Relaxed surfaces of C5Ti6GaSb (P21/m)

Miller indices refer to the conventional cell with roughly a = 5.4 Å, b = 3.1 Å, c = 19.1 Å, beta = 90.0°. A slab's termination, or an adsorbate's site, needn't be the most stable one. Unless it was free, the lattice is the bulk crystal's, which may come from another functional.

A (11-4) slab (50 C, 10 Ga, 10 Sb and 60 Ti atoms), relaxed in r2SCAN:
130
Lattice="6.2039 0 0 -0.0295 21.9058 0 0 0 25.9256" pbc="T T F"
Sb 3.977 12.814 7.232
Ga 0.735 12.918 7.42
Ti 2.311 15.207 7.512
Ti 5.401 15.247 7.462
C 0.754 16.519 7.701
C 3.846 16.528 7.662
Ti 2.286 18.135 8.026
Ti 5.391 18.153 8.021
C 0.737 19.551 8.075
C 3.843 19.55 8.086
Sb 0.805 10.256 8.207
C 0.764 0.645 8.385
C 3.867 0.644 8.383
Ti 2.286 21.071 8.376
Ti 5.389 21.073 8.377
Ti 2.316 2.118 8.63
Ti 5.417 2.118 8.631
C 3.866 3.649 8.632
C 0.764 3.652 8.627
Ga 3.782 10.393 8.597
C 0.764 6.681 8.836
C 3.87 6.69 8.811
Ti 2.317 5.072 8.852
Ti 5.417 5.072 8.853
Ti 2.315 7.999 9.004
Ti 5.423 8 8.993
Ga 5.319 14.119 9.835
Ti 0.728 16.404 9.825
Ti 3.845 16.424 9.824
Sb 2.324 14.036 9.979
C 2.284 17.795 10.104
C 5.395 17.792 10.106
Ti 0.737 19.374 10.291
Ti 3.835 19.377 10.293
C 2.287 20.846 10.435
C 5.387 20.844 10.438
Ti 0.765 0.448 10.602
Ti 3.866 0.45 10.601
C 2.314 1.963 10.69
C 5.417 1.964 10.69
Ti 0.764 3.453 10.841
Ti 3.866 3.454 10.84
C 2.316 4.998 10.909
C 5.416 4.998 10.91
Sb 5.479 11.77 11.009
Ti 0.765 6.468 11.066
Ti 3.865 6.47 11.068
C 2.322 8.08 11.095
C 5.418 8.089 11.093
Ga 2.329 11.635 11.054
Ti 0.764 9.449 11.311
Ti 3.87 9.448 11.343
Ti 2.29 17.72 12.211
Ti 5.39 17.703 12.21
Sb 0.784 15.374 12.448
Ga 3.86 15.497 12.352
C 0.734 19.083 12.48
C 3.837 19.075 12.492
Ti 2.288 20.678 12.592
Ti 5.385 20.678 12.587
C 3.865 0.247 12.737
C 0.762 0.25 12.739
Ti 2.313 1.786 12.848
Ti 5.416 1.783 12.848
C 0.763 3.301 12.961
C 3.864 3.3 12.965
Ti 2.314 4.815 13.078
Ti 5.415 4.817 13.078
C 0.762 6.353 13.189
C 3.865 6.35 13.187
Ti 2.309 7.828 13.334
Ti 5.416 7.828 13.338
C 0.76 9.431 13.434
C 3.863 9.424 13.446
Sb 3.814 13.132 13.477
Ga 0.737 13.009 13.573
Ti 2.308 10.786 13.715
Ti 5.411 10.804 13.716
Ti 0.727 19.058 14.583
Ti 3.833 19.057 14.614
C 2.276 20.426 14.83
C 5.383 20.418 14.832
Ti 0.761 0.131 14.858
Ti 3.862 0.133 14.86
Sb 5.322 16.736 14.916
Ga 2.268 16.871 14.871
C 2.31 1.603 15.016
C 5.415 1.603 15.015
Ti 0.761 3.146 15.086
Ti 3.863 3.148 15.084
C 2.312 4.637 15.236
C 5.413 4.637 15.236
Ti 0.761 6.151 15.325
Ti 3.861 6.153 15.323
C 2.311 7.661 15.491
C 5.414 7.663 15.488
Ti 0.762 9.129 15.632
Ti 3.86 9.132 15.635
C 2.314 10.711 15.822
C 5.406 10.714 15.82
Sb 2.273 14.471 15.946
Ti 0.753 12.082 16.102
Ti 3.869 12.102 16.1
Ga 5.482 14.387 16.091
Ti 2.282 20.507 16.922
Ti 5.378 20.506 16.933
Ti 2.31 1.529 17.074
Ti 5.413 1.529 17.073
C 0.727 21.816 17.115
C 3.833 21.826 17.09
C 3.862 2.949 17.298
C 0.761 2.951 17.293
Ti 2.311 4.483 17.295
Ti 5.413 4.483 17.295
Ga 0.815 18.114 17.329
C 0.76 5.956 17.543
C 3.862 5.956 17.541
Ti 5.412 7.434 17.549
Ti 2.311 7.435 17.55
Sb 3.792 18.25 17.719
C 0.754 8.956 17.84
C 3.86 8.955 17.851
Ti 2.311 10.371 17.899
Ti 5.41 10.354 17.905
C 3.843 11.988 18.225
C 0.751 11.979 18.263
Ti 2.286 13.299 18.414
Ti 5.4 13.259 18.463
Ga 3.862 15.589 18.506
Sb 0.621 15.693 18.693
